Relaxed crystal structures

NiSn (P63/mmc), relaxed in PBE:
{"group": "P6_3/mmc", "cell": {"a": 3.993, "c": 5.088}, "sites": [["Ni", "2a", 0, 0, 0], ["Sn", "2c", "1/3", "2/3", 0.25]]}

ScNi (Pnma), relaxed in PBE:
{"group": "Pnma", "cell": {"a": 6.333, "b": 4.159, "c": 5.046}, "sites": [["Sc", "4c", 0.1809, 0.25, 0.139], ["Ni", "4c", 0.0368, 0.25, 0.6394]]}

NiSn (P6/mmm), relaxed in PBE:
{"group": "P6/mmm", "cell": {"a": 5.32, "c": 4.316}, "sites": [["Ni", "3f", 0.5, 0, 0], ["Sn", "1a", 0, 0, 0], ["Sn", "2d", "1/3", "2/3", 0.5]]}

ScNi2Sn (P63/mmc), relaxed in PBE:
{"group": "P6_3/mmc", "cell": {"a": 4.284, "c": 8.145}, "sites": [["Sn", "2a", 0, 0, 0], ["Sc", "2c", "1/3", "2/3", 0.25], ["Ni", "4f", "1/3", "2/3", 0.5896]]}

Sc2Ni3Sn2 (P-4m2), relaxed in PBE:
{"group": "P-4m2", "cell": {"a": 4.376, "c": 6.275}, "sites": [["Ni", "1a", 0, 0, 0], ["Ni", "1b", 0.5, 0.5, 0], ["Ni", "1c", 0.5, 0.5, 0.5], ["Sc", "2g", 0, 0.5, 0.2615], ["Sn", "2g", 0, 0.5, 0.7481]]}

Sc4Ni5Sn4 (P-43m), relaxed in PBE:
{"group": "P-43m", "cell": {"a": 6.195}, "sites": [["Ni", "1a", 0, 0, 0], ["Ni", "1b", 0.5, 0.5, 0.5], ["Ni", "3d", 0.5, 0, 0], ["Sc", "4e", 0.255, 0.255, 0.255], ["Sn", "4e", 0.7488, 0.7488, 0.7488]]}
